Relaxed structures: V3Ti on amorphous HfO2

The learned potential PET-MAD made the oxide and the electrode by melting and quenching. DFT then relaxed the atoms toward forces of 0.1 eV/Å.

A periodic stack of oxide and electrode (Hf42O84Ti21V61), relaxed in r2SCAN:
208
Lattice="10.5 0 0 0 10.5 0 0 0 25.6647" pbc="T T T"
Hf 0.909 1.153 0.217
Hf 2.343 4.237 0.384
Hf 7.95 0.945 0.578
O 7.82 4.981 0.615
Hf 0.2 8.559 0.732
O 9.576 2.299 0.794
O 9.792 10.327 0.833
O 1.848 9.923 1.009
O 0.238 4.785 1.056
O 6.19 1.945 1.185
O 5.591 4.53 1.814
O 6.856 7.189 1.846
O 1.469 2.328 1.885
O 4.328 9.361 1.869
O 7.267 10.023 1.925
O 1.669 7.679 2.023
O 2.594 5.14 2.086
O 9.715 7.562 2.149
Hf 9.986 3.203 2.62
Hf 7.36 5.286 2.704
Hf 0.872 5.946 2.744
O 4.016 1.381 2.804
O 7.894 3.168 2.882
Hf 5.388 2.921 3.001
Hf 8.117 8.459 3.03
Hf 2.64 9.16 3.084
O 9.403 5.088 3.228
Hf 5.591 10.355 3.222
O 1.492 0.14 3.777
Hf 2.339 2.122 3.751
O 1.061 3.823 3.967
O 6.33 1.503 4.131
O 9.682 1.846 4.079
O 7.716 6.76 4.079
O 3.909 3.351 4.408
O 6.371 4.321 4.37
O 6.833 9.285 4.388
O 4.199 9.64 4.478
O 0.418 6.471 4.706
O 2.541 7.856 4.672
O 9.396 9.163 4.66
Hf 7.795 2.614 4.994
Hf 10.415 0.331 5.275
Hf 9.086 5.979 5.325
O 1.58 1.826 5.704
O 9.187 4.03 5.853
Hf 4.831 4.376 5.966
Hf 4.141 8.2 6.001
O 8.376 0.89 6.059
O 5.076 6.386 6.076
Hf 0.92 3.727 6.245
Hf 1.055 7.698 6.221
Hf 7.868 9.319 6.3
O 6.409 3.068 6.526
O 7.942 7.225 6.536
O 1.142 9.712 6.564
O 2.809 4.432 6.659
O 5.903 8.929 6.75
O 2.776 7.387 7.319
Ti 6.375 6.844 7.629
Ti 1.551 1.051 7.669
V 9.117 1.225 7.881
V 8.995 4.364 7.925
Ti 9.228 7.016 8.104
V 10.365 9.564 8.248
V 3.185 3.487 8.349
V 1.664 5.961 8.339
Ti 6.143 3.091 8.412
V 5.563 9.458 8.542
V 0.482 3.215 8.89
V 3.249 8.323 9.004
V 4.07 0.784 9.222
V 8.212 9.006 9.343
Ti 4.766 5.383 9.6
V 7.349 5.357 9.721
V 10.12 1.052 9.96
V 8.492 2.974 9.976
V 10.054 5.314 10.005
V 0.615 7.669 9.993
Ti 6.989 0.725 10.18
V 5.935 7.793 10.168
V 1.765 10.146 10.155
V 2.173 2.03 10.271
Ti 2.306 4.721 10.43
Ti 4.677 2.838 10.855
V 4.53 9.732 11.05
V 3.421 7.084 11.081
V 8.651 7.084 11.101
Ti 9.737 9.626 11.358
V 0.053 3.308 11.52
V 6.873 3.595 11.839
V 6.217 6.059 12.094
V 2.012 8.869 12.074
V 3.28 0.903 12.235
Ti 0.807 6.013 12.192
Ti 7.264 9.018 12.213
V 0.667 1.06 12.375
V 8.441 1.722 12.368
V 8.835 5.038 12.441
V 2.308 3.07 12.617
V 3.769 5.372 12.642
Ti 5.926 0.763 13.008
V 4.908 8.11 12.979
V 9.899 7.961 13.207
Ti 4.832 3.125 13.807
V 2.43 7.347 13.81
V 8.822 10.43 13.919
V 3.532 9.919 14.014
V 7.715 7.128 14.094
V 0.884 10.066 14.095
Ti 10.072 2.801 14.227
Ti 1.7 4.668 14.332
Ti 7.547 4.269 14.484
V 2.221 1.735 14.791
Ti 5.227 6.075 14.846
V 6.221 9.485 14.895
V 9.873 6.137 14.968
V 7.36 1.687 15.097
V 4.729 0.883 15.638
V 0.804 8.177 15.614
V 3.853 8.329 15.743
V 8.769 8.96 15.685
V 10.314 0.85 15.976
V 3.669 3.676 16.045
V 2.629 6.124 16.092
V 6.075 3.639 16.498
V 2.3 10.134 16.546
V 1.022 3.577 16.579
V 6.347 8.003 16.627
Ti 7.716 5.885 16.695
Ti 8.871 2.985 16.915
V 0.363 5.741 17.26
Ti 7.094 0.23 17.449
V 2.103 1.708 17.376
V 4.884 6.19 17.475
V 9.24 7.678 17.61
V 4.64 9.637 17.666
V 10.432 9.707 17.704
V 1.879 7.775 17.766
Ti 4.766 1.958 17.903
V 2.673 4.733 18.106
O 6.487 5.022 18.056
O 9.597 5.702 18.735
O 8.804 3.113 18.968
O 3.027 1.343 19.192
O 7.415 0.563 19.392
Hf 0.128 3.843 19.381
O 4.877 6.701 19.384
Hf 6.89 7.207 19.39
Hf 6.991 3.671 19.559
O 10.372 10.042 19.591
Hf 1.997 10.08 19.575
O 8.856 7.912 19.735
O 5.284 2.517 19.779
O 4.067 9.459 19.777
O 2.998 4.573 19.945
O 2.05 7.934 19.87
Hf 0.184 6.989 20.014
Hf 5.5 0.316 20.337
O 6.535 8.864 20.46
O 1.059 2.436 20.613
Hf 3.168 2.747 20.627
O 7.089 5.539 20.625
Hf 8.529 9.834 20.622
Hf 3.908 7.569 20.828
O 0.526 5.207 20.994
O 7.325 3.299 21.588
O 9.26 0.919 21.745
O 1.654 10.367 21.66
O 4.192 1.334 21.77
O 6.735 0.399 21.989
O 0.077 7.796 21.953
O 4.718 5.914 22.149
Hf 0.493 1.538 22.397
O 2.503 7.045 22.389
O 4.684 8.575 22.431
O 8.401 8.94 22.506
O 2.543 3.222 22.633
Hf 6.538 5.066 22.569
Hf 1.674 5.164 22.748
Hf 7.798 1.911 22.971
Hf 1.414 8.898 23.058
O 9.666 2.813 23.278
O 6.892 7.194 23.274
Hf 6.484 9.291 23.31
Hf 9.145 7.225 23.415
O 5.76 3.158 23.525
Hf 4.08 1.974 23.717
O 8.216 5.26 23.728
O 0.103 5.465 23.822
Hf 4.2 6.958 23.861
O 0.615 0.226 23.975
O 5.071 0.271 24.259
O 7.663 0.223 24.444
O 2.768 5.565 24.536
O 0.333 8.018 24.485
O 2.903 8.55 24.458
O 5.555 5.53 24.712
O 7.777 2.75 24.905
O 1.04 3.061 24.946
O 2.835 1.026 25.03
Hf 9.545 4.04 24.981
O 5.429 8.271 25.079
O 8.59 7.824 25.269
O 4.036 3.251 25.503
Hf 6.064 3.68 25.642
Hf 6.937 6.827 25.574
Hf 3.842 9.836 25.613

A periodic stack of oxide and electrode (Hf42O84Ti21V61), relaxed in r2SCAN:
208
Lattice="10.5 0 0 0 10.5 0 0 0 24.7936" pbc="T T T"
O 9.882 0.366 0.172
O 7.027 1.018 0.163
Hf 3.066 2.003 0.216
O 4.201 3.73 0.246
O 6.281 5.081 0.168
O 1.605 6.034 0.224
Hf 6.4 3.026 0.778
O 8.383 3.62 0.795
O 1.552 8.566 0.932
O 4.323 8.763 0.935
Hf 5.552 10.422 0.933
Hf 5.8 7.069 1.075
O 9.822 5.678 1.178
O 3.91 6.327 1.237
O 7.012 8.975 1.256
O 9.621 8.426 1.396
O 2.327 0.551 1.623
O 4.828 1.792 1.629
Hf 0.02 3.813 1.587
O 2.142 3.149 1.763
Hf 0.346 10.133 1.782
O 7.459 6.331 2.038
Hf 0.618 7.008 2.024
O 0.005 1.851 2.34
Hf 3.571 4.642 2.253
O 5.615 4.19 2.446
O 7.201 2.253 2.908
Hf 8.096 8.274 2.914
O 8.909 10.284 2.853
O 5.5 10.354 2.948
O 1.093 5.084 2.968
O 5.475 7.762 3.147
Hf 3.831 9.113 3.1
O 2.174 7.788 3.32
Hf 2.061 1.681 3.4
Hf 8.961 1.591 3.633
O 9.195 3.842 3.582
Hf 7.253 4.667 3.569
Hf 5.335 1.837 3.737
O 9.742 7.352 3.748
O 0.924 10.414 3.828
O 3.602 3.059 3.869
O 3.741 5.668 3.939
O 3.557 0.543 4.22
O 7.334 6.32 4.603
O 7.549 8.868 4.773
O 0.916 2.467 4.872
Hf 0.306 4.399 4.942
O 6.062 3.74 4.996
O 3.948 8.634 5.064
Hf 2.659 7.06 5.185
Hf 5.852 7.671 5.319
O 6.155 1.094 5.431
O 9.144 0.983 5.536
Hf 4.075 4.299 5.559
O 2.034 5.189 5.709
Hf 8.952 7.319 5.834
O 0.959 8.055 5.91
Hf 0.42 10.174 5.865
O 9.539 5.42 6.037
O 4.618 6.234 6.177
Hf 4.181 0.354 6.438
O 4.23 2.378 6.495
Hf 7.479 10.403 6.478
O 2.12 0.467 6.647
O 9.249 9.216 6.627
O 5.648 9.329 6.649
O 7.209 7.307 6.844
V 0.967 2.465 6.976
Ti 6.177 2.711 7.176
V 9.711 1.814 7.518
V 1.977 4.837 7.713
Ti 9.831 4.723 7.878
Ti 1.069 7.616 7.853
Ti 4.554 5.694 8.134
V 3.385 3.063 8.206
Ti 5.326 9.222 8.641
Ti 9.586 9.408 8.62
Ti 1.811 0.308 8.72
Ti 7.087 7.368 8.755
V 7.184 1.033 8.892
V 7.366 5.082 9.306
V 8.264 3.092 9.482
V 3.173 7.534 9.468
V 9.522 7.004 9.603
V 4.785 0.776 9.726
Ti 0.819 3.049 9.693
Ti 5.397 3.369 9.894
V 1.237 5.916 9.927
V 9.477 0.973 10.134
V 3.102 4.747 10.329
V 1.184 8.578 10.364
V 7.438 9.572 10.414
V 5.354 6.008 10.615
V 2.948 2.147 10.751
V 9.477 4.879 10.823
V 7.092 1.686 11.231
Ti 5.153 8.322 11.253
V 3.195 9.999 11.325
V 0.983 0.571 11.394
V 7.785 6.713 11.414
V 9.59 8.99 11.482
V 7.08 4.219 11.958
Ti 9.791 2.732 12.143
V 10.482 6.906 12.133
Ti 2.828 6.987 12.235
V 4.7 1.924 12.291
V 1.226 4.748 12.324
V 5.752 10.395 12.639
Ti 4.368 4.478 12.65
Ti 8.568 0.287 12.864
V 7.361 8.46 12.988
V 1.128 9.09 13.005
V 2.198 2.706 13.125
V 5.875 6.596 13.232
V 8.884 5.403 13.436
V 2.901 0.458 13.617
V 6.53 2.18 13.733
V 4.168 8.841 13.862
V 0.268 0.784 14.149
V 8.594 2.675 14.409
V 6.616 4.575 14.501
V 9.432 8.596 14.517
V 0.461 3.703 14.56
V 0.369 6.552 14.56
Ti 2.65 5.36 14.816
V 5.172 0.746 15.113
V 4.358 3.326 15.127
V 1.966 8.706 15.078
V 6.339 8.965 15.233
V 7.723 6.859 15.413
V 8.148 0.3 15.453
V 4.678 6.91 15.471
Ti 2.295 1.675 15.831
V 10.118 2.07 16.164
Ti 8.998 4.657 16.157
V 0.24 9.899 16.38
V 6.976 2.666 16.488
V 6.013 5.005 16.647
V 3.889 9.854 16.594
V 1.212 4.468 16.764
V 10.487 7.201 16.827
V 2.494 7.356 16.855
V 8.315 8.582 17.009
V 4.631 2.296 17.243
V 6.406 0.265 17.319
V 5.542 7.813 17.394
O 10.166 5.408 17.715
O 2.996 0.997 17.767
O 7.608 4.158 17.775
Ti 3.607 5.448 17.818
Ti 9.082 0.267 18.076
Hf 1.197 1.99 18.527
Hf 8.233 6.064 18.519
O 7.258 7.804 18.518
Ti 1.423 8.883 18.619
O 5.228 9.669 18.578
O 1.82 3.986 18.807
O 9.821 1.848 19.184
O 4.313 2.841 19.252
Hf 6.092 3.875 19.341
Hf 0.934 5.865 19.387
Hf 4.178 0.746 19.493
Hf 6.897 9.291 19.836
O 3.091 5.911 19.934
O 8.93 9.978 19.992
O 7.071 5.503 20.102
O 2.802 9.627 20.124
O 9.534 5.808 20.181
O 2.262 1.805 20.416
O 1.005 7.812 20.461
O 7.491 3.066 20.6
Hf 2.974 3.809 20.716
Hf 8.614 1.427 20.782
O 6.649 0.53 20.893
Hf 3.173 7.704 21.037
O 5.185 8.098 21.016
O 4.899 4.329 21.232
O 1.158 4.705 21.215
O 7.964 8.079 21.284
Hf 9.914 8.804 21.371
Hf 8.491 4.687 21.461
O 4.339 0.966 21.614
O 0.317 0.187 21.785
Hf 2.459 0.25 21.964
O 9.577 2.866 21.993
Hf 6.456 7.523 22.516
O 7.051 5.482 22.668
O 2.418 6.571 22.662
O 8.411 0.642 22.788
Hf 6.056 0.928 22.821
O 2.877 8.974 22.791
O 2.954 3.81 22.861
O 9.637 5.367 23.126
Hf 1.205 4.981 23.21
Hf 4.984 4.599 23.252
O 9.716 8.601 23.278
Hf 10.282 1.569 23.378
O 6.137 2.906 23.439
O 6.423 9.456 23.424
O 1.81 1.27 23.579
O 4.851 6.804 23.667
O 4.412 0.736 24.161
O 7.541 7.403 24.327
O 0.481 3.312 24.442
Hf 8.368 9.484 24.423
Hf 2.892 7.565 24.474
Hf 8.287 5.548 24.678

A periodic stack of oxide and electrode (Hf42O84Ti21V61), relaxed in r2SCAN:
208
Lattice="10.5 0 0 0 10.5 0 0 0 25.0262" pbc="T T T"
O 4.517 9.467 0.006
O 0.353 8.963 0.074
Hf 0.872 0.433 0.161
O 9.102 0.413 0.51
Hf 7.288 3.913 0.507
Hf 4.494 5.92 0.583
O 7.086 9.082 0.587
O 9.001 7.33 0.7
O 2.828 7.4 0.704
O 6.657 5.783 0.762
O 5.148 1.444 1.146
Hf 3.614 2.957 1.095
Hf 0.715 7.291 1.106
O 2.224 9.958 1.585
O 1.657 3.512 1.692
Hf 7.276 7.45 1.803
O 5.227 7.428 1.887
Hf 3.887 8.931 1.971
O 0.534 1.011 2.111
O 7.219 2.859 2.176
O 4.15 4.763 2.158
Hf 9.064 1.271 2.466
O 9.545 3.289 2.601
O 0.268 5.826 2.573
O 7.304 0.245 2.771
O 0.224 8.288 2.868
O 3.867 2.495 3.113
Hf 5.726 1.569 3.155
O 4.83 10.149 3.238
O 7.715 5.822 3.376
Hf 1.158 10.019 3.381
Hf 0.771 4.017 3.455
O 7.916 8.211 3.735
O 2.965 8.458 3.833
Hf 8.083 3.884 3.979
Hf 4.275 4.363 4.133
Hf 9.707 6.882 4.092
O 9.759 10.46 4.056
O 6.08 3.388 4.329
O 8.321 1.858 4.416
O 2.348 5.019 4.388
O 4.814 6.284 4.559
O 2.474 0.356 4.663
Hf 7.625 10.09 4.703
O 0.754 2.468 4.842
O 9.743 4.807 4.772
O 5.873 0.857 5.177
Hf 2.715 6.868 5.234
Hf 4.232 9.853 5.245
Hf 6.675 6.855 5.314
O 0.76 7.332 5.349
O 6.206 8.839 5.701
O 3.985 3.143 5.871
O 8.763 6.903 5.949
Hf 9.702 1.643 6.068
Hf 2.336 1.9 6.09
O 6.778 4.996 6.17
O 8.558 10.46 6.447
O 3.772 8.225 6.479
Hf 6.098 2.925 6.562
O 8.295 3.079 6.558
O 3.607 0.399 6.882
Ti 8.72 5.096 6.984
O 0.849 0.833 7.051
Ti 0.087 7.316 7.292
V 3.725 4.064 7.686
V 3.778 6.603 7.783
Ti 6.067 8.487 7.84
V 1.578 4.746 7.985
V 6.061 5.638 7.979
V 8.762 9.526 8.136
V 3.193 9.029 8.297
V 0.646 9.807 8.3
Ti 8.575 2.767 8.572
Ti 3.835 1.131 8.692
V 0.667 2.191 8.659
V 8.038 6.945 8.9
V 10.246 5.228 9.148
Ti 6.694 0.673 9.155
V 5.535 3.074 9.307
V 1.909 7.071 9.289
V 4.887 7.383 9.843
V 7.559 4.508 9.941
Ti 2.407 3.362 10.101
V 4.282 5.175 10.066
V 10.335 8.157 10.171
V 2.071 10.213 10.162
Ti 9.467 0.407 10.299
V 4.815 9.654 10.289
V 7.547 8.762 10.367
V 9.918 3.133 10.739
V 4.696 1.654 11.106
V 7.417 2.19 11.104
V 9.227 6.183 11.242
V 6.702 6.293 11.184
V 1.308 5.723 11.33
V 1.313 1.609 11.569
Ti 2.766 8.145 11.667
V 6.746 10.427 11.997
V 5.627 3.98 12.124
V 4.222 6.087 12.344
V 0.698 9.864 12.285
V 3.515 0.125 12.542
V 5.601 8.381 12.533
Ti 3.061 3.424 12.685
V 0.569 3.881 12.734
V 8.479 8.515 12.73
Ti 8.143 3.998 12.925
Ti 9.248 1.309 12.981
V 0.527 7.678 13.113
V 6.174 1.868 13.376
V 9.677 5.982 13.613
V 6.602 6.17 13.626
V 1.986 5.76 13.938
V 1.364 1.379 14.09
V 3.783 7.551 14.408
V 4.195 4.834 14.519
V 2.256 9.626 14.455
V 10.054 9.69 14.543
V 3.925 1.901 14.638
Ti 7.431 10.484 14.76
V 4.665 10.055 14.905
V 10.32 3.47 15.026
V 6.27 3.777 14.959
V 8.88 7.636 15.252
Ti 6.289 8.214 15.272
V 8.385 2.348 15.447
V 2.081 3.446 15.362
V 8.32 5.186 15.586
Ti 1.069 7.802 16.009
V 0.419 5.542 16.188
V 5.926 1.642 16.312
V 5.885 5.989 16.297
Ti 0.109 0.872 16.419
V 3.168 5.793 16.448
V 8.643 9.44 16.948
Ti 3.348 0.731 16.963
Ti 4.2 3.515 17.111
Ti 3.879 8.172 17.183
V 7.966 1.264 17.581
Ti 7.136 3.926 17.601
V 5.753 9.954 17.608
Ti 9.99 3.618 17.679
V 8.981 6.152 17.662
V 6.977 7.741 17.706
O 1.82 8.273 17.829
O 1.374 0.497 17.923
O 3.356 5.029 18.345
O 3.509 2.3 18.556
O 8.821 8.356 18.632
Hf 0.328 9.285 18.764
Hf 1.787 6.365 18.868
O 8.69 4.463 19.068
Hf 5.071 5.843 19.101
O 0.612 2.935 19.255
O 5.96 3.875 19.278
O 7.692 1.589 19.45
Hf 5.443 1.768 19.391
O 3.612 7.457 19.372
Hf 2.027 1.45 19.607
Hf 7.887 9.98 19.805
O 5.844 10.273 19.793
Hf 4.031 9.334 20.049
Hf 8.828 6.884 20.18
O 0.402 7.607 20.197
O 1.971 9.81 20.236
O 9.878 10.005 20.54
O 6.96 5.883 20.555
O 1.801 5.184 20.663
O 3.79 1.002 20.786
Hf 7.584 3.899 20.759
O 7.47 8.269 20.947
Hf 0.342 3.769 21.096
O 4.526 5.783 21.247
O 6.249 2.458 21.319
O 1.42 2.009 21.512
O 9.383 5.333 21.57
O 9.093 2.733 21.774
Hf 0.665 9.02 21.899
O 4.743 8.637 21.97
Hf 6.091 6.989 22.068
Hf 2.878 5.409 22.412
O 3.727 3.428 22.523
O 2.119 7.397 22.559
Hf 3.007 1.478 22.685
O 7.002 4.63 22.825
O 1.159 4.211 22.894
O 9.812 7.847 22.851
Hf 5.623 3.111 23.047
O 2.262 10.041 23.128
O 10.202 10.432 23.212
O 4.919 1.166 23.387
Hf 8.945 1.52 23.379
O 7.591 10.394 23.36
Hf 9.05 6.001 23.509
O 7.481 7.249 23.51
Hf 3.511 8.441 23.578
O 4.57 6.629 23.656
O 7.192 2.23 24.32
Hf 8.819 9.022 24.37
O 10.491 2.224 24.47
O 0.391 6.015 24.618
O 2.502 1.819 24.735
Hf 6.093 0.254 24.792
O 9.066 4.347 24.755
O 2.866 4.745 24.782
Hf 0.849 4.047 24.87
O 5.231 3.874 24.999

A periodic stack of oxide and electrode (Hf42O84Ti21V61), relaxed in r2SCAN:
208
Lattice="10.5 0 0 0 10.5 0 0 0 25.303" pbc="T T T"
Hf 5.765 1.507 0
Hf 6.083 6.574 0.107
Hf 3.504 9.125 0.095
O 2.142 0.177 0.423
Hf 8.572 9.518 0.433
O 10.122 8.083 0.465
O 7.29 8.074 0.582
O 1.777 5.341 0.652
O 4.51 5.586 1.111
O 2.142 7.927 1.08
O 4.495 0.329 1.157
O 7.409 5.282 1.341
O 9.906 4.515 1.372
O 7.208 0.336 1.466
O 0.876 2.152 1.524
O 5.854 2.808 1.486
O 3.231 3.157 1.515
O 4.708 8.344 1.672
Hf 1.334 4.074 2.145
O 9.594 10.042 2.125
Hf 2.692 1.163 2.302
Hf 0.539 8.387 2.428
Hf 4.801 4.126 2.577
Hf 5.562 10.001 2.737
Hf 8.751 5.148 2.915
O 9.392 7.053 3.042
O 1.945 9.894 2.982
Hf 8.541 1.044 3.065
Hf 3.769 7.198 3.155
O 8.482 3.024 3.29
O 2.904 4.808 3.414
O 1.684 7.043 3.479
O 4.467 1.006 3.559
O 5.304 5.951 3.634
O 0.215 4.603 3.765
O 6.978 0.368 4.06
O 1.887 1.808 4.058
O 4.781 8.763 4.114
O 0.006 8.961 4.419
O 5.321 3.607 4.485
O 9.63 1.025 4.799
Hf 1.18 0.027 4.863
O 8.473 5.282 5.008
Hf 1.716 5.595 5.07
Hf 9.337 7.476 5.106
Hf 5.547 1.729 5.191
Hf 9.346 3.248 5.309
O 3.485 6.889 5.274
O 7.807 8.701 5.499
Hf 4.955 5.365 5.686
O 7.471 2.149 5.923
O 2.681 9.656 5.938
O 0.6 3.919 6.083
O 0.401 6.678 6.11
Hf 4.421 8.688 6.245
Hf 7.926 0.051 6.342
O 3.117 4.646 6.327
O 5.736 10.444 6.355
O 4.108 2.066 6.472
O 5.861 7.066 6.533
Hf 2.207 2.74 6.635
O 1.182 0.958 6.661
O 6.312 4.426 6.96
Ti 8.023 5.415 7.046
V 7.647 7.845 7.293
Ti 7.772 2.84 7.814
V 10.162 6.639 7.921
Ti 2.379 10.237 7.946
Ti 10.339 1.181 8.023
V 10.36 3.838 8.023
V 5.619 0.254 8.341
V 4.34 2.289 8.434
V 3.037 4.69 8.619
V 5.462 7.1 8.582
V 9.552 9.076 8.647
Ti 5.878 4.731 8.883
V 1.566 7.656 9.053
V 4.087 8.702 9.093
V 6.99 9.293 9.179
V 1.989 2.503 9.388
V 8.308 0.97 9.662
V 8.562 4.717 9.728
V 7.853 7.051 9.704
V 0.903 5.202 9.78
V 6.296 2.425 10.037
V 0.544 10.34 10.109
Ti 3.828 0.633 10.37
V 10.215 2.74 10.393
V 10.249 7.564 10.623
Ti 3.784 6.166 10.676
V 4.426 3.416 10.884
V 2.482 8.756 10.965
Ti 5.518 8.341 11.277
V 2.146 4.001 11.431
V 6.457 5.269 11.395
Ti 8.505 9.595 11.419
V 1.743 1.156 11.7
V 5.978 0.735 11.821
V 8.02 3.011 11.769
Ti 9.82 5.063 12.023
V 1.53 6.347 12.168
V 9.902 1.092 12.434
V 8.285 7.255 12.351
V 0.721 9.029 12.551
V 3.613 10.114 12.983
V 3.963 4.832 13.126
V 3.425 7.623 13.123
V 5.949 3.233 13.184
V 3.372 2.224 13.296
V 0.647 3.107 13.305
V 5.611 6.624 13.316
V 6.637 9.169 13.397
V 7.796 1.093 13.476
Ti 7.675 5.224 13.862
V 1.276 0.574 14.034
V 9.415 9.436 14.139
V 8.881 3.291 14.229
V 5.47 0.898 14.312
Ti 10.184 6.787 14.259
V 1.906 4.963 14.388
V 1.851 8.664 14.908
V 7.569 7.535 14.989
V 4.873 8.902 15.149
V 3.593 6.513 15.365
V 3.263 0.434 15.497
V 9.641 1.662 15.505
V 4.29 2.94 15.537
V 6.877 2.709 15.625
V 5.638 5.364 15.649
V 1.666 2.506 15.674
V 7.713 10.114 15.689
Ti 10.419 4.571 15.992
V 0.433 10.419 16.215
V 7.88 5.843 16.529
Ti 5.614 0.589 16.842
Ti 1.444 6.926 16.785
Ti 9.382 8.193 16.751
V 3.493 8.794 17.07
Ti 2.448 4.473 17.247
Ti 6.395 8.193 17.319
Ti 8.375 3.494 17.652
V 4.411 6.271 17.727
V 0.49 2.39 17.846
Ti 5.495 3.876 17.84
Ti 8.753 0.639 18.058
Hf 3.135 1.291 18.362
O 0.366 7.496 18.402
Hf 0.959 9.467 18.642
O 5.127 0.534 18.767
O 3.013 9.643 18.812
O 9.43 2.414 19.058
O 4.251 2.878 19.147
O 1.66 3.981 19.059
O 8.905 5.026 19.117
Hf 0.404 5.636 19.243
O 1.336 1.146 19.442
O 6.928 3.417 19.361
Hf 7.128 6.199 19.368
O 5.111 5.599 19.503
O 6.527 8.254 19.471
O 7.534 0.672 19.58
O 9.726 10.007 19.603
Hf 4.734 9.274 19.831
Hf 5.874 1.79 20.24
Hf 3.4 4.529 20.165
O 8.734 7.332 20.499
Hf 8.66 3.535 20.582
O 2.085 6.192 20.614
Hf 8.018 9.363 20.606
O 1.352 9.258 20.897
O 3.992 0.968 21.013
Hf 0.392 0.578 21.155
O 6.143 10.2 21.233
O 10.112 4.967 21.37
O 7.443 5.12 21.548
O 4.851 3.508 21.553
O 4.139 8.438 21.634
O 2.265 3.379 21.66
O 9.978 2.4 21.803
O 7.266 2.41 21.853
Hf 2.116 7.773 21.904
O 9.082 10.486 22.021
Hf 8.821 6.644 22.398
Hf 3.38 1.878 22.616
O 7.484 8.254 22.565
Hf 0.744 4.066 22.833
O 0.186 7.487 22.772
O 1.544 0.889 22.87
Hf 6.19 4.126 22.905
Hf 5.704 9.308 22.993
Hf 8.55 1.505 23.258
O 2.15 5.54 23.469
O 4.383 0.176 23.841
O 4.967 5.372 23.912
O 2.37 8.258 23.885
O 10.017 5.486 24.044
O 7.47 5.753 24.033
O 7.045 0.216 24.106
O 4.667 2.802 24.095
O 9.903 2.925 24.219
O 2.067 2.998 24.245
O 7.314 2.977 24.391
O 5.032 8.057 24.416
O 9.662 0.394 24.653
Hf 1.019 6.967 24.747
Hf 0.886 1.421 24.891
Hf 3.37 4.521 24.874
Hf 8.662 4.441 25.125
